Relaxed structures: amorphous Hf90Nb10 oxide

A learned potential made each cell by melting and quenching, and DFT then relaxed it at 0 K.

A cell of the glass, with its volume free (Hf30Nb2O65), relaxed in r2SCAN+rVV10:
97
Lattice="10.6014 0 0 0 10.6014 0 0 0 10.6014" pbc="T T T"
O 0.986 2.42 0.056
O 5.687 0.608 0.519
Hf 7.563 1.172 0.544
Hf 3.937 9.456 0.616
O 2.95 0.758 0.733
Hf 10.167 3.86 0.706
O 5.663 5.673 0.758
Hf 1.68 7.03 0.877
O 5.448 3.145 1.194
Hf 3.975 4.64 1.237
O 0.264 5.62 1.436
O 8.547 10.275 1.498
O 0.385 10.572 1.464
O 10.369 8.072 1.559
O 8.567 4.78 1.737
O 7.535 7.536 1.848
Hf 4.508 1.468 1.942
Hf 1.331 1.614 1.911
O 2.471 8.644 1.881
O 3.015 3.005 2.307
O 2.894 6.038 2.295
O 7.567 2.148 2.371
Hf 6.79 4.151 2.437
O 10.352 2.739 2.465
O 4.553 10.05 2.521
Hf 9.354 6.485 2.594
Hf 10.029 9.661 2.989
O 4.96 4.827 3.101
O 2.359 0.841 3.495
O 4.717 7.658 3.569
O 7.538 5.87 3.709
Hf 6.679 7.76 3.716
Hf 3.132 9.149 3.776
O 4.908 1.805 3.902
O 8.789 8.383 3.981
Hf 8.68 2.219 4.079
Nb 3.722 5.849 4.132
O 9.883 0.607 4.239
O 10.46 6.354 4.23
O 1.015 9.269 4.24
O 7.017 3.555 4.36
Hf 3.013 2.453 4.614
O 2.632 4.429 4.749
O 2.621 7.301 4.797
O 6.622 9.49 4.854
O 9.391 3.731 5.15
O 3.745 10.278 5.316
Hf 5.542 0.518 5.366
O 7.547 1.334 5.647
O 1.19 2.096 5.589
O 5.032 5.709 5.56
Hf 7.55 5.009 5.661
Hf 0.881 6.93 5.791
O 7.188 7.066 5.802
Hf 0.82 10.584 5.882
Hf 8.365 8.684 6.054
O 4.28 2.373 6.264
Hf 0.085 3.403 6.723
O 1.27 8.71 6.692
O 9.585 10.343 6.684
O 0.792 5.264 6.909
O 9.707 7.464 6.888
O 6.466 4.228 7.344
O 8.88 5.012 7.26
O 4.239 8.404 7.323
O 5.714 0.586 7.44
Hf 4.716 6.347 7.416
O 1.916 0.354 7.528
Hf 7.971 0.788 7.615
O 7.381 9.38 7.633
O 9.274 2.396 7.743
O 2.699 6.617 7.664
Nb 5.054 2.783 7.923
O 1.623 3.03 8.131
O 4.061 4.55 8.235
Hf 2.312 8.694 8.422
Hf 5.521 9.278 8.491
O 6.076 7.157 8.609
Hf 8.092 3.812 8.744
Hf 1.972 4.976 8.667
Hf 9.614 6.488 8.69
O 6.775 2.224 8.847
O 3.71 10.118 9.227
Hf 2.149 1.26 9.277
O 3.958 2.223 9.263
O 10.411 4.633 9.346
O 0.83 7.08 9.405
O 8.603 0.265 9.57
O 0.993 9.896 9.616
O 8.005 5.571 9.698
O 8.77 7.975 9.822
O 3.121 7.834 10.199
O 8.557 2.893 10.536
O 5.725 8.748 10.49
Hf 9.835 9.557 10.541
O 2.501 5.155 10.57
Hf 6.875 7.052 10.571

A cell of the glass, with its volume free (Hf30Nb2O65), relaxed in r2SCAN+rVV10:
97
Lattice="10.4912 0 0 0 10.4912 0 0 0 10.4912" pbc="T T T"
Nb 1.401 5.695 0.214
Hf 5.121 6.449 0.55
Hf 5.458 9.529 0.673
Hf 8.11 4.242 0.893
O 6.609 7.877 0.872
O 7.033 2.604 1.044
O 7.269 0.005 1.115
Hf 0.393 2.435 1.076
O 2.202 10.304 1.075
O 1.228 7.189 1.2
O 4.108 3.117 1.322
O 6.569 5.45 1.464
Hf 0.446 9.172 1.468
O 9.944 0.538 1.669
O 1.348 4.432 1.75
O 9.112 5.833 1.764
O 4.311 7.88 1.834
O 9.077 8.611 1.919
O 4.669 0.334 1.995
O 9.459 3.291 2.216
O 1.773 1.956 2.448
Hf 5.658 2.114 2.37
Hf 7.731 7.159 2.464
O 3.903 5.467 2.9
Hf 8.402 10.383 3.022
Hf 2.879 0.299 3.069
Hf 2.788 3.689 3.097
O 1.575 9.016 3.193
Hf 10.26 5.017 3.314
Hf 3.14 7.465 3.487
O 6.868 1.146 3.635
O 7.033 8.862 3.684
O 3.968 2.041 3.757
O 6.17 3.581 3.781
O 1.367 6.348 3.844
O 9.364 6.828 4.014
O 6.984 6.111 4.087
O 3.981 9.407 4.193
O 1.128 3.855 4.349
O 9.674 9.447 4.351
Hf 5.215 5.234 4.598
O 9.008 1.187 4.665
O 8.912 4.357 4.702
Hf 7.749 2.698 4.814
O 4.68 7.14 4.767
Hf 0.362 7.908 4.95
O 2.297 0.737 5.139
O 3.504 4.106 5.065
Hf 5.682 8.904 5.241
O 2.327 7.944 5.444
Hf 8.281 6.257 5.67
Hf 3.671 2.139 5.834
O 4.672 0.386 6.142
Hf 1.593 4.737 6.202
Hf 9.159 10.285 6.198
O 0.066 6.252 6.395
O 6.658 7.337 6.382
Hf 2.734 9.645 6.367
O 6.801 2.335 6.507
O 8.999 8.106 6.528
O 5.6 4.764 6.576
O 0.566 9.374 6.577
O 7.068 9.942 6.628
O 2.195 2.884 6.892
O 8.052 4.822 7.109
O 4.525 8.687 7.105
O 9.828 1.344 7.169
O 2.959 5.719 7.218
O 0.252 3.964 7.609
Hf 5.795 0.653 7.848
O 4.669 2.42 7.803
Nb 6.43 3.807 7.939
O 2.218 0.51 8.032
Hf 7.263 8.167 8.12
Hf 0.799 2.075 8.172
Hf 3.864 7.114 8.214
Hf 0.003 8.188 8.227
O 2.199 8.356 8.179
Hf 9.478 5.135 8.574
O 8.918 9.64 8.555
O 8.77 7.048 8.847
O 7.119 1.786 8.894
O 5.767 6.853 9.027
O 0.663 6.376 9.101
O 6.466 9.732 9.245
O 5.24 4.196 9.419
O 7.804 4.319 9.413
Hf 2.593 9.838 9.653
O 4.384 0.678 9.756
O 9.978 1.695 9.848
Hf 8.282 0.562 9.935
O 1.94 2.734 9.942
Hf 3.936 2.697 9.863
O 4.062 8.507 9.94
O 0.584 9.202 9.929
O 3.225 5.866 10.165
O 10.21 4.362 10.362
